Relaxed point defects in Sn3GeO8 (Immm)

Each is one defect in a periodic cell, named by the atoms that it adds and removes. Nearby atoms may have rearranged, and its site needn't be the most stable one. Unless it was free, the lattice is the bulk crystal's, which may come from another functional.

Mn in place of one Sn atom (Ge8MnO64Sn23, charge +1, atomic moments summing to 2.1 μB), loosely relaxed in r2SCAN:
96
Lattice="6.2385 6.609 -6.627 6.2385 6.609 6.627 6.2385 -6.609 -6.627" pbc="T T T"
Sn 10.935 0 -9.964
O 12.478 1.355 -9.895
Ge 12.478 3.306 -9.933
O 11.019 3.316 -8.695
O 13.937 3.317 -8.695
O 7.901 -0.002 -7.876
O 10.801 -0.001 -7.876
O 6.24 -4.725 -6.629
Sn 7.779 -3.354 -6.628
O 6.24 -2.032 -6.627
O 9.341 -1.981 -6.628
Sn 6.24 -0.001 -6.629
Ge 9.358 0 -6.627
O 9.34 1.98 -6.629
O 12.478 2.002 -6.63
Sn 10.919 3.307 -6.629
Sn 14.036 3.307 -6.629
Sn 7.777 3.353 -6.629
O 12.478 4.61 -6.628
O 6.239 4.725 -6.628
O 9.349 4.668 -6.628
O 15.607 4.667 -6.628
O 7.9 0 -5.381
O 10.803 0 -5.381
O 7.779 6.61 -5.43
O 10.788 6.61 -5.39
O 14.169 6.609 -5.39
O 17.177 6.609 -5.429
O 4.793 -3.313 -4.559
O 7.686 -3.312 -4.558
O 4.793 3.31 -4.559
O 7.686 3.311 -4.559
O 11.019 3.314 -4.562
O 13.937 3.314 -4.562
O 12.478 1.352 -3.36
Sn 3.12 -3.306 -3.315
O 3.108 -1.302 -3.288
O 6.24 -1.342 -3.31
O 9.372 -1.302 -3.287
Sn 4.669 -0.001 -3.305
Sn 7.811 -0.001 -3.305
Sn 10.93 -0.001 -3.292
O 3.107 1.301 -3.285
O 6.24 1.341 -3.309
O 9.372 1.301 -3.286
Sn 3.12 3.304 -3.315
Ge 6.24 3.302 -3.306
Sn 9.358 3.304 -3.314
Ge 12.478 3.304 -3.324
O 6.24 5.253 -3.27
O 9.346 5.309 -3.344
O 12.477 5.264 -3.32
O 15.61 5.309 -3.345
Sn 7.783 6.609 -3.338
Sn 10.91 6.608 -3.325
Sn 14.044 6.608 -3.325
O 9.346 7.908 -3.343
O 15.61 7.907 -3.342
O 12.478 7.953 -3.319
O 4.781 3.293 -2.069
O 7.698 3.293 -2.068
O 11.032 3.297 -2.072
O 13.925 3.298 -2.071
O 11.032 9.921 -2.072
O 13.925 9.922 -2.072
O 1.541 -0.001 -1.201
O 4.55 -0.001 -1.239
O 7.929 -0.002 -1.239
O 10.939 -0.002 -1.201
O 7.916 6.607 -1.25
O 10.816 6.608 -1.249
Mn 0.001 0 -0.002
Ge 3.07 0 -0.002
Sn 6.239 0 0
Ge 9.41 -0.001 -0.002
O 3.111 1.94 -0.002
O 9.369 1.939 -0.002
O 6.24 1.998 -0.002
Sn 4.68 3.301 -0.002
Sn 7.8 3.301 -0.002
Sn 10.939 3.254 -0.002
O 6.24 4.605 -0.001
O 9.378 4.628 -0.001
Sn 6.24 6.608 -0.003
Ge 9.36 6.608 -0.001
O 9.377 8.589 -0.002
O 12.478 8.638 -0.003
Sn 10.939 9.962 -0.002
O 7.915 6.609 1.246
O 10.817 6.609 1.246
O 4.781 3.292 2.065
O 7.698 3.292 2.065
Sn 3.12 3.304 3.312
Ge 6.24 3.303 3.302
O 6.239 5.255 3.265
Sn 7.787 6.608 3.334

Mn in place of one Sn atom (Ge8MnO64Sn23, charge -1, atomic moments summing to 3.9 μB), loosely relaxed in r2SCAN:
96
Lattice="6.2385 6.609 -6.627 6.2385 6.609 6.627 6.2385 -6.609 -6.627" pbc="T T T"
Sn 10.926 0 -9.996
O 12.482 1.345 -9.907
Ge 12.478 3.293 -9.94
O 11.023 3.308 -8.697
O 13.933 3.313 -8.696
O 7.898 -0.002 -7.881
O 10.808 -0.001 -7.888
O 6.24 -4.702 -6.629
Sn 7.778 -3.368 -6.628
O 6.24 -2.029 -6.627
O 9.338 -1.975 -6.632
Sn 6.24 -0.001 -6.628
Ge 9.358 0 -6.638
O 9.338 1.975 -6.634
O 12.478 1.998 -6.63
Sn 10.918 3.298 -6.629
Sn 14.038 3.297 -6.628
Sn 7.777 3.367 -6.628
O 9.372 4.648 -6.63
O 12.478 4.602 -6.627
O 15.584 4.648 -6.625
O 6.239 4.701 -6.628
Ge 9.326 6.608 -6.605
O 7.895 0 -5.392
O 10.805 0.001 -5.386
O 7.95 6.609 -5.359
O 10.826 6.61 -5.375
O 14.147 6.609 -5.391
O 17.079 6.61 -5.421
O 4.788 -3.319 -4.557
O 7.689 -3.326 -4.556
O 4.788 3.314 -4.557
O 7.689 3.323 -4.556
O 11.023 3.311 -4.561
O 13.933 3.307 -4.56
O 9.344 -1.309 -3.353
O 9.344 1.308 -3.351
Sn 3.12 -3.305 -3.315
O 3.118 -1.305 -3.31
O 6.235 -1.349 -3.323
Sn 4.673 0 -3.302
Sn 7.795 -0.001 -3.318
Sn 10.908 -0.001 -3.287
O 3.118 1.304 -3.307
O 6.235 1.347 -3.321
O 12.474 1.345 -3.349
Sn 3.12 3.304 -3.315
Ge 6.239 3.315 -3.313
Sn 9.359 3.304 -3.315
Ge 12.478 3.293 -3.318
O 6.243 5.263 -3.282
O 9.373 5.3 -3.279
O 12.483 5.26 -3.309
O 15.6 5.304 -3.323
Sn 7.81 6.609 -3.343
Sn 10.922 6.609 -3.312
Sn 14.045 6.608 -3.328
O 9.373 7.917 -3.277
O 15.6 7.913 -3.32
O 12.483 7.957 -3.307
O 4.785 3.301 -2.07
O 7.694 3.297 -2.069
O 11.029 3.285 -2.074
O 13.929 3.293 -2.073
O 11.029 9.933 -2.074
O 13.93 9.927 -2.074
O 7.891 -0.002 -1.255
O 10.767 -0.001 -1.271
O 1.638 -0.002 -1.209
O 4.57 -0.002 -1.239
O 7.912 6.607 -1.244
O 10.823 6.608 -1.238
Mn 0.001 -0.001 -0.001
Sn 6.239 -0.001 -0.001
Ge 9.392 -0.001 -0.025
O 3.134 1.96 -0.005
O 6.24 2.007 -0.003
O 9.345 1.96 0
Sn 10.94 3.241 -0.002
Sn 4.679 3.31 -0.002
Sn 7.8 3.31 -0.001
O 6.24 4.609 0
O 9.38 4.634 0.004
Sn 6.24 6.608 -0.001
Ge 9.359 6.608 0.007
O 9.38 8.583 0.002
O 12.478 8.637 -0.003
Sn 10.94 9.975 -0.002
O 7.91 6.609 1.258
O 10.82 6.61 1.251
O 4.785 3.294 2.066
O 7.694 3.299 2.067
Sn 3.12 3.304 3.312
Ge 6.24 3.315 3.31
O 6.235 5.263 3.277
Sn 7.792 6.608 3.366

Mn in place of one Sn atom (Ge8MnO64Sn23, atomic moments summing to 2.9 μB), loosely relaxed in r2SCAN:
96
Lattice="6.2385 6.609 -6.627 6.2385 6.609 6.627 6.2385 -6.609 -6.627" pbc="T T T"
O 12.484 1.338 -9.954
Sn 9.35 -3.307 -9.896
Sn 10.916 -0.005 -9.944
O 9.365 1.302 -9.946
O 11.035 3.302 -8.71
O 13.933 3.303 -8.738
O 7.905 0.021 -7.881
O 10.798 -0.037 -7.869
Sn 6.258 -6.583 -6.63
O 6.365 -4.553 -6.63
Mn 7.78 -3.306 -6.629
O 6.363 -2.061 -6.628
O 9.242 -2.016 -6.629
Sn 6.257 -0.032 -6.63
Ge 9.339 -0.025 -6.63
O 9.364 1.959 -6.631
O 12.487 1.993 -6.632
Sn 7.788 3.302 -6.63
Sn 10.927 3.302 -6.63
Sn 14.04 3.301 -6.63
O 9.364 4.644 -6.629
O 12.487 4.61 -6.629
O 15.598 4.651 -6.629
O 7.905 0.023 -5.379
O 10.799 -0.035 -5.391
O 7.906 6.582 -5.379
O 10.798 6.641 -5.39
O 14.145 6.62 -5.388
O 17.066 6.639 -5.39
O 7.702 -3.308 -4.656
O 4.794 -3.309 -4.574
O 7.692 3.301 -4.56
O 4.776 3.3 -4.55
O 11.035 3.3 -4.55
O 13.931 3.301 -4.522
Ge 6.249 -3.308 -3.353
Sn 9.351 -3.307 -3.364
Sn 3.123 -3.308 -3.316
O 3.127 -1.309 -3.321
O 6.244 -1.344 -3.329
O 9.357 -1.305 -3.307
Sn 4.677 0 -3.317
Sn 7.805 0.003 -3.314
Sn 10.916 -0.005 -3.316
O 6.238 1.342 -3.309
O 9.365 1.303 -3.312
O 12.483 1.338 -3.304
Ge 6.236 3.302 -3.318
Sn 9.362 3.302 -3.316
Ge 12.488 3.301 -3.278
O 6.238 5.262 -3.311
O 9.366 5.3 -3.315
O 12.483 5.265 -3.305
O 15.595 5.305 -3.328
Sn 7.806 6.601 -3.314
Sn 10.916 6.609 -3.316
Sn 14.043 6.612 -3.32
O 9.357 7.908 -3.305
O 12.476 7.952 -3.323
O 4.782 3.303 -2.061
O 7.693 3.303 -2.072
O 11.033 3.302 -2.058
O 11.015 9.912 -2.084
O 13.931 9.912 -2.074
O 13.941 3.303 -1.976
O 1.666 -0.03 -1.254
O 4.559 0.03 -1.243
O 7.906 0.009 -1.246
O 10.828 0.028 -1.243
O 7.907 6.592 -1.246
O 10.828 6.574 -1.243
Ge 3.101 0.018 -0.003
Sn 6.236 0.01 -0.003
Ge 9.363 0.015 -0.003
O 3.001 2.011 -0.004
O 6.216 2.008 -0.004
O 9.378 1.968 -0.004
Sn 4.626 3.301 -0.004
Sn 7.79 3.302 -0.003
Sn 10.973 3.302 -0.002
O 6.215 4.595 -0.002
O 9.378 4.634 -0.003
Sn 6.237 6.594 -0.004
Ge 9.364 6.588 -0.004
O 9.359 8.562 -0.004
O 12.473 8.594 -0.004
Sn 10.926 9.91 -0.004
O 12.473 11.227 -0.002
O 7.907 6.593 1.239
O 10.828 6.575 1.237
O 4.782 3.301 2.054
O 7.693 3.301 2.066
Ge 6.236 3.302 3.312
O 6.238 5.262 3.302
Sn 7.806 6.6 3.307
O 9.357 7.909 3.301

Mn in place of one Sn atom (Ge8MnO64Sn23, charge +2, atomic moments summing to 1.2 μB), loosely relaxed in r2SCAN:
96
Lattice="6.2385 6.609 -6.627 6.2385 6.609 6.627 6.2385 -6.609 -6.627" pbc="T T T"
O 12.485 1.344 -9.97
Sn 10.911 -0.008 -9.947
O 9.362 1.299 -9.946
O 13.926 3.299 -8.757
O 11.026 3.297 -8.709
O 7.904 0.009 -7.881
O 10.792 -0.043 -7.87
Sn 6.251 -6.59 -6.633
O 6.378 -4.553 -6.632
Mn 7.779 -3.316 -6.628
O 6.38 -2.074 -6.63
O 9.213 -2.032 -6.632
Sn 6.25 -0.034 -6.633
Ge 9.339 0.002 -6.633
O 9.359 1.955 -6.633
O 12.483 1.989 -6.634
Sn 7.786 3.299 -6.633
Sn 10.926 3.297 -6.632
Sn 14.035 3.296 -6.632
O 9.361 4.64 -6.631
O 12.484 4.606 -6.633
O 15.593 4.643 -6.633
Ge 9.339 6.592 -6.633
O 7.904 0.01 -5.384
O 10.792 -0.042 -5.396
O 7.905 6.585 -5.384
O 10.791 6.638 -5.395
O 14.141 6.613 -5.391
O 17.062 6.635 -5.394
O 7.711 -3.311 -4.694
O 4.793 -3.313 -4.579
O 4.781 3.297 -4.554
O 7.689 3.297 -4.564
O 11.026 3.297 -4.555
O 13.925 3.296 -4.509
Ge 6.226 -3.312 -3.341
O 6.246 -1.359 -3.342
O 3.125 -1.313 -3.319
O 9.35 -1.312 -3.317
Sn 4.674 -0.006 -3.321
Sn 7.802 0.002 -3.311
Sn 10.912 -0.008 -3.32
O 6.233 1.338 -3.313
O 9.362 1.298 -3.319
O 12.484 1.343 -3.296
Sn 3.122 3.298 -3.283
Ge 6.239 3.299 -3.319
Sn 9.354 3.297 -3.314
Ge 12.466 3.297 -3.293
O 6.233 5.26 -3.313
O 9.363 5.297 -3.321
O 12.485 5.251 -3.297
O 15.588 5.297 -3.323
Sn 7.803 6.593 -3.31
Sn 10.913 6.604 -3.319
Sn 14.041 6.611 -3.327
O 9.351 7.908 -3.317
O 12.472 7.947 -3.325
O 4.779 3.298 -2.061
O 7.688 3.298 -2.073
O 11.031 3.297 -2.058
O 11.02 9.907 -2.083
O 13.928 9.908 -2.074
O 13.946 3.298 -1.949
O 1.666 -0.026 -1.255
O 4.552 0.029 -1.244
O 7.903 0.003 -1.248
O 10.823 0.026 -1.245
O 7.905 6.591 -1.248
O 10.825 6.567 -1.247
Sn 6.233 0.007 -0.006
Ge 9.357 0.01 -0.006
O 2.979 2.018 -0.007
O 6.216 2.006 -0.006
O 9.377 1.958 -0.006
Sn 4.632 3.299 -0.005
Sn 7.796 3.299 -0.006
Sn 10.965 3.295 -0.005
O 6.216 4.589 -0.005
O 9.381 4.634 -0.005
Sn 6.235 6.588 -0.006
Ge 9.361 6.583 -0.007
O 9.356 8.559 -0.007
O 12.472 8.59 -0.006
Sn 10.923 9.908 -0.005
O 12.472 11.224 -0.005
O 7.906 6.592 1.235
O 10.825 6.568 1.234
O 4.779 3.297 2.05
O 7.688 3.297 2.062
Sn 3.125 3.298 3.274
Ge 6.239 3.299 3.307
Sn 9.354 3.297 3.305
O 6.233 5.259 3.3
Sn 7.803 6.593 3.298
O 9.351 7.907 3.305
